Relaxed structures from a DFT study of Ge on C's site next to a vacancy of C in C (Fd-3m)

They can include metastable forms, forms that only their symmetry keeps from distorting, and reference structures, such as a clean host or a free molecule. Many lattices were held, and may come from another functional. Learned potentials proposed many of the starting structures, and made any amorphous part.

A supercell with the defect (214 C and 1 Ge atoms, charge -2), relaxed in r2SCAN:
215
Lattice="0 0 10.6793 0 -10.6793 0 10.6793 0 0" pbc="T T T"
C 0.421 -3.091 0.319
C 0.445 -10.237 0.441
C 4.007 -10.226 0.447
C 7.565 -10.235 0.443
C 9.327 -8.472 0.442
C 0.397 -6.706 0.43
C 7.556 -6.677 0.446
C 9.341 -4.899 0.44
C 4.037 -3.067 0.43
C 7.567 -3.115 0.441
C 2.23 -1.331 0.44
C 5.802 -1.317 0.442
C 9.35 -1.341 0.436
C 2.218 -8.448 0.452
C 5.779 -8.449 0.452
C 3.974 -6.644 0.48
C 5.779 -4.888 0.452
Ge 1.78 -4.45 0.889
C 10.232 -9.353 1.333
C 3.114 -9.341 1.338
C 6.674 -9.344 1.337
C 1.33 -7.568 1.339
C 4.889 -7.559 1.344
C 8.437 -7.582 1.337
C 6.672 -5.784 1.338
C 10.202 -5.832 1.349
C 4.898 -4 1.339
C 8.461 -4.012 1.328
C 10.265 -2.255 1.299
C 3.163 -2.193 1.349
C 6.683 -2.223 1.333
C 1.342 -0.451 1.328
C 8.46 -0.451 1.327
C 4.912 -0.428 1.337
C 3.139 -5.808 1.46
C 2.228 -10.237 2.224
C 5.795 -10.23 2.226
C 9.351 -10.247 2.22
C 0.443 -8.462 2.226
C 4.006 -8.458 2.235
C 7.56 -8.465 2.226
C 5.788 -6.676 2.235
C 9.319 -6.703 2.224
C 0.421 -5.02 2.248
C 7.567 -4.898 2.224
C 2.35 -3.091 2.248
C 5.792 -3.113 2.226
C 9.373 -3.136 2.203
C 0.467 -1.363 2.203
C 4.034 -1.309 2.223
C 7.577 -1.341 2.22
C 2.239 -6.707 2.272
C 4.037 -4.909 2.272
C 1.337 -9.353 3.117
C 8.457 -9.355 3.113
C 4.9 -9.345 3.119
C 3.114 -7.59 3.143
C 6.675 -7.569 3.119
C 10.229 -7.58 3.12
C 1.321 -5.832 3.147
C 4.92 -5.784 3.143
C 8.451 -5.795 3.116
C 3.162 -3.99 3.146
C 6.683 -4.006 3.117
C 10.265 -4.04 3.084
C 1.371 -2.255 3.084
C 4.91 -2.219 3.12
C 8.474 -2.238 3.102
C 10.247 -0.464 3.102
C 3.125 -0.441 3.116
C 6.685 -0.448 3.113
C 0.45 -10.247 3.998
C 4.01 -10.234 4.009
C 7.57 -10.24 4.003
C 2.228 -8.472 4.022
C 5.786 -8.455 4.01
C 9.344 -8.466 4.005
C 0.446 -6.703 4.03
C 4.01 -6.68 4.02
C 7.564 -6.679 4.009
C 2.23 -4.899 4.008
C 5.802 -4.897 4.022
C 9.35 -4.904 3.999
C 0.467 -3.136 3.976
C 4.033 -3.116 4.03
C 7.577 -3.119 3.998
C 2.234 -1.34 3.999
C 5.796 -1.334 4.005
C 9.356 -1.347 3.993
C 10.236 -9.355 4.892
C 3.116 -9.349 4.905
C 6.676 -9.346 4.896
C 1.332 -7.582 4.912
C 4.895 -7.565 4.906
C 8.453 -7.57 4.895
C 3.116 -5.786 4.902
C 6.679 -5.786 4.905
C 10.233 -5.795 4.898
C 1.342 -4.012 4.888
C 4.912 -4.002 4.912
C 8.46 -4.012 4.889
C 3.125 -2.224 4.898
C 6.685 -2.226 4.892
C 10.247 -2.238 4.875
C 1.342 -0.451 4.889
C 8.461 -0.452 4.888
C 4.9 -0.444 4.895
C 2.227 -10.235 5.784
C 5.786 -10.232 5.786
C 9.346 -10.24 5.779
C 0.444 -8.465 5.789
C 4.004 -8.452 5.795
C 7.563 -8.456 5.786
C 2.223 -6.677 5.793
C 5.782 -6.673 5.795
C 9.34 -6.679 5.785
C 0.445 -4.898 5.782
C 4.007 -4.893 5.793
C 7.565 -4.897 5.784
C 2.228 -3.115 5.782
C 5.795 -3.113 5.789
C 9.351 -3.119 5.772
C 0.45 -1.341 5.772
C 4.01 -1.33 5.785
C 7.57 -1.336 5.779
C 1.333 -9.344 6.675
C 4.893 -9.339 6.68
C 8.453 -9.346 6.672
C 3.11 -7.558 6.687
C 6.669 -7.563 6.68
C 10.23 -7.569 6.674
C 1.331 -5.784 6.677
C 4.888 -5.78 6.687
C 8.444 -5.786 6.67
C 3.114 -4.001 6.677
C 6.674 -4.003 6.675
C 10.232 -4.007 6.666
C 1.337 -2.223 6.666
C 4.9 -2.22 6.673
C 8.457 -2.226 6.664
C 3.116 -0.435 6.669
C 6.676 -0.443 6.672
C 10.236 -0.448 6.664
C 9.327 -4.897 7.547
C 2.228 -1.317 7.547
C 0.444 -10.229 7.554
C 4.004 -10.224 7.567
C 7.563 -10.232 7.563
C 9.339 -8.455 7.563
C 2.217 -8.449 7.57
C 5.778 -8.448 7.571
C 0.434 -6.676 7.561
C 3.992 -6.662 7.584
C 7.554 -6.673 7.567
C 2.218 -4.888 7.57
C 5.779 -4.887 7.57
C 0.443 -3.113 7.557
C 4.006 -3.104 7.561
C 7.56 -3.113 7.554
C 5.786 -1.329 7.563
C 9.344 -1.334 7.553
C 10.23 -9.345 8.449
C 10.206 -5.783 8.429
C 8.437 -4.002 8.437
C 3.114 -2.196 8.429
C 6.675 -2.22 8.449
C 10.229 -2.219 8.439
C 1.332 -0.428 8.437
C 8.453 -0.444 8.448
C 3.11 -9.332 8.46
C 6.669 -9.339 8.456
C 1.326 -7.559 8.46
C 4.883 -7.553 8.466
C 8.443 -7.565 8.454
C 3.093 -5.763 8.482
C 6.662 -5.78 8.46
C 1.33 -4 8.451
C 4.889 -3.996 8.46
C 4.895 -0.433 8.454
C 2.223 -10.226 9.342
C 5.782 -10.224 9.345
C 9.34 -10.234 9.339
C 0.435 -8.458 9.343
C 7.554 -8.452 9.345
C 9.329 -6.68 9.339
C 0.397 -4.909 9.312
C 7.556 -4.893 9.342
C 2.239 -3.067 9.312
C 5.788 -3.104 9.343
C 9.319 -3.116 9.315
C 0.446 -1.309 9.315
C 4.01 -1.319 9.339
C 7.564 -1.33 9.339
C 3.992 -8.435 9.357
C 5.765 -6.662 9.357
C 2.189 -6.644 9.375
C 3.974 -4.859 9.375
C 1.331 -9.341 10.234
C 4.888 -9.332 10.239
C 8.444 -9.349 10.233
C 6.662 -7.558 10.239
C 10.206 -7.59 10.235
C 1.21 -5.808 10.21
C 8.447 -5.786 10.232
C 6.672 -4.001 10.234
C 10.202 -3.99 10.187
C 3.139 -3.879 10.21
C 1.321 -2.193 10.186
C 4.92 -2.196 10.235
C 8.451 -2.224 10.224
C 3.116 -0.437 10.233
C 6.679 -0.435 10.233
C 10.233 -0.441 10.224
C 3.093 -7.536 10.255
C 4.866 -5.763 10.255
